Relaxed structures from a DFT study of CoCp(CO)2 adsorbed on bare rutile SnO2(110)

They can include metastable forms and reference structures, such as a clean host or a free molecule. Learned potentials proposed many of the starting structures, and made any amorphous part.

A slab (C7CoH5O98Sn48), relaxed in r2SCAN+rVV10 with the first 72 atoms held:
159
Lattice="11.7086 0 0 4.0184 10.9974 0 0 0 34" pbc="T T F"
O 7.163 0.916 5
O 9.784 2.749 5
O 12.405 4.582 5
O 3.318 6.415 5
O 5.939 8.248 5
O 8.56 10.081 5
Sn 5.852 0 6.164
Sn 8.473 1.833 6.164
Sn 11.095 3.666 6.164
Sn 13.716 5.498 6.164
Sn 4.628 7.331 6.164
Sn 7.25 9.164 6.164
O 9.682 0.104 6.285
O 4.644 1.728 6.286
O 12.303 1.937 6.285
O 7.265 3.561 6.286
O 3.216 3.77 6.285
O 9.886 5.394 6.286
O 5.837 5.603 6.285
O 12.507 7.226 6.286
O 8.458 7.436 6.285
O 3.42 9.059 6.286
O 11.079 9.269 6.285
O 6.041 10.892 6.286
Sn 11.706 0 6.57
Sn 2.619 1.833 6.57
Sn 5.24 3.666 6.57
Sn 7.861 5.498 6.57
Sn 10.482 7.331 6.57
Sn 13.104 9.164 6.57
O 7.163 0.916 7.616
O 9.784 2.749 7.616
O 12.405 4.582 7.616
O 3.318 6.415 7.616
O 5.939 8.248 7.616
O 8.56 10.08 7.616
O 11.706 0 8.556
O 2.619 1.833 8.556
O 5.24 3.666 8.556
O 7.861 5.499 8.556
O 10.482 7.332 8.556
O 13.103 9.165 8.556
Sn 7.163 0.916 9.634
Sn 9.784 2.749 9.634
Sn 12.405 4.582 9.634
Sn 3.317 6.415 9.634
Sn 5.939 8.248 9.634
Sn 8.56 10.081 9.634
O 9.226 0.756 9.745
O 5.099 1.077 9.744
O 11.848 2.589 9.745
O 7.72 2.91 9.744
O 2.76 4.421 9.745
O 10.341 4.743 9.744
O 5.381 6.254 9.745
O 12.962 6.576 9.744
O 8.002 8.087 9.745
O 3.875 8.409 9.744
O 10.623 9.92 9.745
O 6.496 10.242 9.744
Sn 1.308 0.916 9.898
Sn 3.929 2.749 9.898
Sn 6.551 4.582 9.898
Sn 9.172 6.415 9.898
Sn 11.793 8.248 9.898
Sn 14.414 10.081 9.898
O 11.706 0 11.166
O 2.619 1.833 11.166
O 5.24 3.666 11.166
O 7.861 5.498 11.166
O 10.482 7.331 11.166
O 13.104 9.164 11.166
O 7.169 0.91 11.731
O 9.796 2.729 11.73
O 12.417 4.562 11.729
O 3.316 6.422 11.73
O 5.927 8.265 11.73
O 8.547 10.098 11.73
Sn 8.47 1.832 12.998
Sn 11.094 3.664 12.993
Sn 13.718 5.502 12.995
Sn 4.629 7.328 12.998
Sn 7.25 9.163 12.995
Sn 9.875 10.995 12.998
O 9.645 0.154 13.191
O 4.692 1.678 13.164
Sn 2.636 1.844 13.207
O 12.27 1.979 13.23
O 7.308 3.506 13.162
Sn 5.252 3.672 13.248
O 3.187 3.832 13.163
O 9.926 5.334 13.162
O 5.802 5.661 13.166
O 12.541 7.166 13.157
O 8.417 7.492 13.166
O 3.455 9.006 13.19
Sn 13.092 9.154 13.237
O 11.035 9.319 13.161
O 6.07 10.847 13.229
Sn 15.714 10.988 13.232
Sn 7.865 5.499 13.26
Sn 10.478 7.326 13.26
O 9.784 2.744 14.345
O 12.411 4.577 14.341
O 5.933 8.252 14.345
O 8.557 10.088 14.346
O 7.168 0.91 14.363
O 3.316 6.419 14.361
O 2.698 1.891 15.253
O 5.268 3.677 15.291
O 7.869 5.491 15.299
O 10.474 7.316 15.297
O 13.069 9.133 15.272
O 15.676 10.962 15.343
Sn 9.77 2.762 16.327
Sn 12.401 4.591 16.321
Sn 5.951 8.232 16.325
Sn 8.571 10.064 16.329
Sn 7.17 0.901 16.355
Sn 3.318 6.417 16.353
Sn 1.35 0.956 16.45
O 11.824 2.61 16.588
O 5.339 6.306 16.641
O 13.004 6.522 16.644
O 7.959 8.148 16.649
O 10.589 9.964 16.637
O 6.509 10.218 16.594
O 9.239 0.798 16.693
O 5.116 1.018 16.681
Sn 3.992 2.783 16.692
O 7.751 2.838 16.652
O 2.72 4.449 16.68
O 10.39 4.674 16.672
O 3.926 8.396 16.689
Sn 14.327 10.01 16.661
Sn 6.566 4.588 16.757
Sn 9.166 6.406 16.755
Sn 11.76 8.217 16.757
O 2.547 1.799 17.837
O 5.23 3.671 17.949
O 7.862 5.493 17.939
O 10.47 7.311 17.942
O 13.093 9.158 17.923
O 0.174 0.122 18.003
C 0.689 0.053 19.244
O 8.009 9.964 19.36
C 7.29 10.847 19.485
Co 2.254 1.234 19.64
H 12.826 3.847 19.574
H 3.8 3.61 19.855
O 4.268 10.336 20.097
C 1.625 3.157 20.23
C 3.046 3.054 20.398
C 0.999 2.183 21.039
H 11.648 1.998 21.112
C 3.286 1.999 21.297
H 4.257 1.643 21.607
C 2.021 1.422 21.671
H 1.868 0.577 22.323

A slab (C7CoH5O98Sn48), relaxed in r2SCAN+rVV10 with the first 72 atoms held:
159
Lattice="11.7086 0 0 4.0184 10.9974 0 0 0 34" pbc="T T F"
O 7.163 0.916 5
O 9.784 2.749 5
O 12.405 4.582 5
O 3.318 6.415 5
O 5.939 8.248 5
O 8.56 10.081 5
Sn 5.852 0 6.164
Sn 8.473 1.833 6.164
Sn 11.095 3.666 6.164
Sn 13.716 5.498 6.164
Sn 4.628 7.331 6.164
Sn 7.25 9.164 6.164
O 9.682 0.104 6.285
O 4.644 1.728 6.286
O 12.303 1.937 6.285
O 7.265 3.561 6.286
O 3.216 3.77 6.285
O 9.886 5.394 6.286
O 5.837 5.603 6.285
O 12.507 7.226 6.286
O 8.458 7.436 6.285
O 3.42 9.059 6.286
O 11.079 9.269 6.285
O 6.041 10.892 6.286
Sn 11.706 0 6.57
Sn 2.619 1.833 6.57
Sn 5.24 3.666 6.57
Sn 7.861 5.498 6.57
Sn 10.482 7.331 6.57
Sn 13.104 9.164 6.57
O 7.163 0.916 7.616
O 9.784 2.749 7.616
O 12.405 4.582 7.616
O 3.318 6.415 7.616
O 5.939 8.248 7.616
O 8.56 10.08 7.616
O 11.706 0 8.556
O 2.619 1.833 8.556
O 5.24 3.666 8.556
O 7.861 5.499 8.556
O 10.482 7.332 8.556
O 13.103 9.165 8.556
Sn 7.163 0.916 9.634
Sn 9.784 2.749 9.634
Sn 12.405 4.582 9.634
Sn 3.317 6.415 9.634
Sn 5.939 8.248 9.634
Sn 8.56 10.081 9.634
O 9.226 0.756 9.745
O 5.099 1.077 9.744
O 11.848 2.589 9.745
O 7.72 2.91 9.744
O 2.76 4.421 9.745
O 10.341 4.743 9.744
O 5.381 6.254 9.745
O 12.962 6.576 9.744
O 8.002 8.087 9.745
O 3.875 8.409 9.744
O 10.623 9.92 9.745
O 6.496 10.242 9.744
Sn 1.308 0.916 9.898
Sn 3.929 2.749 9.898
Sn 6.551 4.582 9.898
Sn 9.172 6.415 9.898
Sn 11.793 8.248 9.898
Sn 14.414 10.081 9.898
O 11.706 0 11.166
O 2.619 1.833 11.166
O 5.24 3.666 11.166
O 7.861 5.498 11.166
O 10.482 7.331 11.166
O 13.104 9.164 11.166
O 7.168 0.91 11.731
O 9.796 2.73 11.729
O 12.417 4.562 11.729
O 3.316 6.423 11.73
O 5.926 8.266 11.73
O 8.546 10.098 11.731
Sn 8.469 1.833 12.998
Sn 11.093 3.665 12.992
Sn 13.717 5.503 12.994
Sn 4.628 7.329 12.998
Sn 7.249 9.165 12.996
Sn 9.874 10.996 12.999
O 9.643 0.155 13.19
O 4.691 1.679 13.164
Sn 2.635 1.845 13.207
O 12.269 1.98 13.23
O 7.307 3.507 13.163
Sn 5.25 3.673 13.248
O 3.186 3.833 13.162
O 9.925 5.335 13.162
O 5.801 5.662 13.166
O 12.54 7.167 13.158
O 8.416 7.493 13.166
O 3.454 9.007 13.19
Sn 13.091 9.155 13.237
O 11.034 9.32 13.161
O 6.069 10.848 13.23
Sn 15.713 10.989 13.232
Sn 7.864 5.5 13.261
Sn 10.477 7.327 13.26
O 9.782 2.745 14.345
O 12.41 4.578 14.34
O 5.933 8.253 14.345
O 8.555 10.089 14.347
O 7.167 0.911 14.363
O 3.315 6.42 14.36
O 2.696 1.893 15.254
O 5.265 3.679 15.292
O 7.867 5.493 15.299
O 10.472 7.318 15.298
O 13.066 9.135 15.272
O 15.674 10.964 15.342
Sn 9.768 2.764 16.327
Sn 12.399 4.593 16.32
Sn 5.949 8.234 16.327
Sn 8.568 10.067 16.331
Sn 7.168 0.902 16.355
Sn 1.348 0.958 16.449
Sn 3.316 6.418 16.352
O 11.822 2.612 16.587
O 5.337 6.308 16.642
O 13.002 6.524 16.643
O 10.587 9.966 16.638
O 6.506 10.22 16.596
O 9.237 0.8 16.692
O 5.114 1.02 16.682
Sn 3.99 2.785 16.694
O 7.748 2.84 16.653
O 2.717 4.451 16.681
O 10.388 4.676 16.672
O 7.957 8.15 16.652
O 3.924 8.398 16.688
Sn 14.325 10.012 16.66
Sn 6.563 4.59 16.758
Sn 9.164 6.407 16.755
Sn 11.758 8.22 16.757
O 2.543 1.801 17.839
O 5.227 3.674 17.95
O 7.86 5.495 17.94
O 10.468 7.312 17.942
O 13.091 9.161 17.922
O 0.166 0.124 18
C 0.683 0.046 19.238
O 8.012 9.997 19.375
H 12.768 3.846 19.544
C 7.285 10.872 19.5
Co 2.23 1.248 19.643
H 3.739 3.645 19.872
O 4.272 10.315 20.085
C 1.564 3.165 20.211
C 2.983 3.082 20.405
C 0.937 2.187 21.014
H 11.587 1.99 21.071
C 3.221 2.035 21.314
H 4.191 1.695 21.643
C 1.958 1.444 21.669
H 1.805 0.601 22.323

A slab (C7CoH5O98Sn48), relaxed in r2SCAN+rVV10 with the first 72 atoms held:
159
Lattice="11.7086 0 0 4.0184 10.9974 0 0 0 34" pbc="T T F"
O 7.163 0.916 5
O 9.784 2.749 5
O 12.405 4.582 5
O 3.318 6.415 5
O 5.939 8.248 5
O 8.56 10.081 5
Sn 5.852 0 6.164
Sn 8.473 1.833 6.164
Sn 11.095 3.666 6.164
Sn 13.716 5.498 6.164
Sn 4.628 7.331 6.164
Sn 7.25 9.164 6.164
O 9.682 0.104 6.285
O 4.644 1.728 6.286
O 12.303 1.937 6.285
O 7.265 3.561 6.286
O 3.216 3.77 6.285
O 9.886 5.394 6.286
O 5.837 5.603 6.285
O 12.507 7.226 6.286
O 8.458 7.436 6.285
O 3.42 9.059 6.286
O 11.079 9.269 6.285
O 6.041 10.892 6.286
Sn 11.706 0 6.57
Sn 2.619 1.833 6.57
Sn 5.24 3.666 6.57
Sn 7.861 5.498 6.57
Sn 10.482 7.331 6.57
Sn 13.104 9.164 6.57
O 7.163 0.916 7.616
O 9.784 2.749 7.616
O 12.405 4.582 7.616
O 3.318 6.415 7.616
O 5.939 8.248 7.616
O 8.56 10.08 7.616
O 11.706 0 8.556
O 2.619 1.833 8.556
O 5.24 3.666 8.556
O 7.861 5.499 8.556
O 10.482 7.332 8.556
O 13.103 9.165 8.556
Sn 7.163 0.916 9.634
Sn 9.784 2.749 9.634
Sn 12.405 4.582 9.634
Sn 3.317 6.415 9.634
Sn 5.939 8.248 9.634
Sn 8.56 10.081 9.634
O 9.226 0.756 9.745
O 5.099 1.077 9.744
O 11.848 2.589 9.745
O 7.72 2.91 9.744
O 2.76 4.421 9.745
O 10.341 4.743 9.744
O 5.381 6.254 9.745
O 12.962 6.576 9.744
O 8.002 8.087 9.745
O 3.875 8.409 9.744
O 10.623 9.92 9.745
O 6.496 10.242 9.744
Sn 1.308 0.916 9.898
Sn 3.929 2.749 9.898
Sn 6.551 4.582 9.898
Sn 9.172 6.415 9.898
Sn 11.793 8.248 9.898
Sn 14.414 10.081 9.898
O 11.706 0 11.166
O 2.619 1.833 11.166
O 5.24 3.666 11.166
O 7.861 5.498 11.166
O 10.482 7.331 11.166
O 13.104 9.164 11.166
O 7.168 0.911 11.731
O 9.796 2.73 11.73
O 12.417 4.563 11.729
O 3.316 6.423 11.73
O 5.927 8.266 11.73
O 8.546 10.098 11.73
Sn 8.47 1.833 12.998
Sn 11.093 3.665 12.993
Sn 13.717 5.503 12.994
Sn 4.628 7.329 12.998
Sn 7.249 9.165 12.995
Sn 9.874 10.996 12.999
O 9.644 0.155 13.19
O 4.691 1.679 13.164
Sn 2.636 1.845 13.207
O 12.27 1.98 13.23
O 7.307 3.507 13.162
Sn 5.251 3.673 13.248
O 3.187 3.833 13.162
O 9.925 5.335 13.162
O 5.802 5.662 13.166
O 12.54 7.167 13.158
O 8.416 7.493 13.166
O 3.454 9.007 13.19
Sn 13.092 9.156 13.237
O 11.034 9.32 13.161
O 6.07 10.848 13.229
Sn 15.714 10.99 13.232
Sn 7.864 5.5 13.261
Sn 10.478 7.327 13.26
O 9.783 2.745 14.345
O 12.41 4.578 14.341
O 5.933 8.253 14.345
O 8.556 10.089 14.347
O 7.167 0.912 14.363
O 3.316 6.42 14.36
O 2.697 1.893 15.253
O 5.266 3.68 15.291
O 7.868 5.493 15.3
O 10.473 7.318 15.298
O 13.067 9.135 15.272
O 15.674 10.964 15.342
Sn 9.768 2.765 16.327
Sn 12.4 4.594 16.321
Sn 5.95 8.234 16.326
Sn 8.57 10.067 16.331
Sn 7.169 0.902 16.355
Sn 1.349 0.959 16.448
Sn 3.317 6.418 16.352
O 11.823 2.612 16.587
O 5.338 6.309 16.642
O 13.003 6.525 16.643
O 10.588 9.966 16.637
O 6.507 10.22 16.597
O 9.238 0.8 16.693
O 5.115 1.02 16.681
Sn 3.991 2.785 16.694
O 7.749 2.84 16.653
O 2.718 4.451 16.68
O 10.389 4.676 16.673
O 7.958 8.151 16.651
O 3.925 8.398 16.687
Sn 14.326 10.012 16.66
Sn 6.564 4.59 16.759
Sn 9.165 6.408 16.755
Sn 11.759 8.22 16.757
O 2.544 1.802 17.838
O 5.227 3.674 17.95
O 7.861 5.495 17.94
O 10.469 7.313 17.942
O 13.092 9.162 17.923
O 0.169 0.124 18.002
C 0.71 0.018 19.228
O 8.053 10.011 19.358
C 7.315 10.876 19.489
Co 2.241 1.237 19.64
H 12.686 3.79 19.568
H 3.67 3.684 19.85
O 4.326 10.258 20.062
C 1.519 3.125 20.224
C 2.943 3.094 20.394
C 0.944 2.123 21.037
H 11.603 1.887 21.113
C 3.238 2.056 21.295
H 4.226 1.752 21.604
C 2.004 1.417 21.671
H 1.894 0.568 22.326

A slab (C7CoH5O98Sn48), relaxed in r2SCAN+rVV10 with the first 72 atoms held:
159
Lattice="11.7086 0 0 4.0184 10.9974 0 0 0 34" pbc="T T F"
O 7.163 0.916 5
O 9.784 2.749 5
O 12.405 4.582 5
O 3.318 6.415 5
O 5.939 8.248 5
O 8.56 10.081 5
Sn 5.852 0 6.164
Sn 8.473 1.833 6.164
Sn 11.095 3.666 6.164
Sn 13.716 5.498 6.164
Sn 4.628 7.331 6.164
Sn 7.25 9.164 6.164
O 9.682 0.104 6.285
O 4.644 1.728 6.286
O 12.303 1.937 6.285
O 7.265 3.561 6.286
O 3.216 3.77 6.285
O 9.886 5.394 6.286
O 5.837 5.603 6.285
O 12.507 7.226 6.286
O 8.458 7.436 6.285
O 3.42 9.059 6.286
O 11.079 9.269 6.285
O 6.041 10.892 6.286
Sn 11.706 0 6.57
Sn 2.619 1.833 6.57
Sn 5.24 3.666 6.57
Sn 7.861 5.498 6.57
Sn 10.482 7.331 6.57
Sn 13.104 9.164 6.57
O 7.163 0.916 7.616
O 9.784 2.749 7.616
O 12.405 4.582 7.616
O 3.318 6.415 7.616
O 5.939 8.248 7.616
O 8.56 10.08 7.616
O 11.706 0 8.556
O 2.619 1.833 8.556
O 5.24 3.666 8.556
O 7.861 5.499 8.556
O 10.482 7.332 8.556
O 13.103 9.165 8.556
Sn 7.163 0.916 9.634
Sn 9.784 2.749 9.634
Sn 12.405 4.582 9.634
Sn 3.317 6.415 9.634
Sn 5.939 8.248 9.634
Sn 8.56 10.081 9.634
O 9.226 0.756 9.745
O 5.099 1.077 9.744
O 11.848 2.589 9.745
O 7.72 2.91 9.744
O 2.76 4.421 9.745
O 10.341 4.743 9.744
O 5.381 6.254 9.745
O 12.962 6.576 9.744
O 8.002 8.087 9.745
O 3.875 8.409 9.744
O 10.623 9.92 9.745
O 6.496 10.242 9.744
Sn 1.308 0.916 9.898
Sn 3.929 2.749 9.898
Sn 6.551 4.582 9.898
Sn 9.172 6.415 9.898
Sn 11.793 8.248 9.898
Sn 14.414 10.081 9.898
O 11.706 0 11.166
O 2.619 1.833 11.166
O 5.24 3.666 11.166
O 7.861 5.498 11.166
O 10.482 7.331 11.166
O 13.104 9.164 11.166
O 7.117 0.907 11.736
O 9.785 2.745 11.714
O 12.407 4.578 11.72
O 3.313 6.406 11.711
O 5.962 8.288 11.722
O 8.558 10.102 11.761
Sn 4.634 7.342 12.943
Sn 8.458 1.825 12.966
Sn 11.087 3.667 12.983
Sn 13.712 5.503 12.988
O 9.638 0.158 13.11
O 7.307 3.512 13.13
O 9.924 5.336 13.137
O 5.802 5.67 13.097
O 12.548 7.171 13.137
O 3.451 9.003 13.129
Sn 7.278 9.188 13.069
Sn 9.845 10.987 13.103
O 4.666 1.694 13.2
Sn 2.612 1.839 13.244
O 12.263 1.996 13.151
Sn 5.247 3.683 13.214
O 3.17 3.827 13.156
Sn 7.86 5.503 13.244
Sn 10.482 7.333 13.247
O 8.425 7.487 13.156
Sn 13.098 9.168 13.25
O 11.041 9.317 13.163
O 6.066 10.856 13.196
Sn 15.708 10.995 13.222
O 7.213 0.929 14.334
O 9.794 2.741 14.324
O 12.403 4.578 14.332
O 3.324 6.412 14.322
O 5.908 8.22 14.295
O 8.546 10.081 14.463
O 11.607 0.021 15.237
O 5.252 3.799 15.218
O 2.55 1.907 15.31
O 7.863 5.485 15.265
O 10.525 7.274 15.264
O 13.122 9.151 15.272
Sn 7.175 0.938 16.332
O 5.159 1.132 16.327
Sn 9.794 2.75 16.306
Sn 12.393 4.598 16.309
Sn 3.306 6.414 16.305
Sn 5.916 8.234 16.261
O 6.415 10.178 16.443
Sn 4.011 2.804 16.532
O 7.914 8.111 16.492
O 10.626 10.006 16.506
O 9.206 0.829 16.632
Sn 1.237 0.856 16.577
O 7.778 2.887 16.582
O 2.712 4.45 16.625
O 10.38 4.683 16.622
O 5.321 6.306 16.637
O 12.999 6.518 16.627
O 3.891 8.352 16.596
Sn 8.526 10.127 16.642
O 11.843 2.642 16.652
Sn 6.577 4.606 16.734
Sn 9.158 6.442 16.672
Sn 11.771 8.281 16.694
Sn 14.383 10.071 16.738
O 2.776 1.649 17.837
O 5.231 3.642 17.843
O 0.014 0.002 17.877
O 7.866 5.549 17.899
O 10.439 7.384 17.869
O 13.087 9.15 17.906
O 6.731 0.9 18.793
H 7.338 7.862 18.805
C 5.702 0.391 18.998
C 3.224 1.25 19.121
Co 8.255 10.599 19.27
C 7.549 8.62 19.544
H 5.616 9.726 19.828
H 9.703 8.22 19.893
O 2.971 1.964 20.039
C 6.649 9.568 20.105
C 8.816 8.773 20.165
C 7.361 10.277 21.127
C 8.685 9.788 21.162
H 2.954 0.1 21.706
H 9.475 10.156 21.798
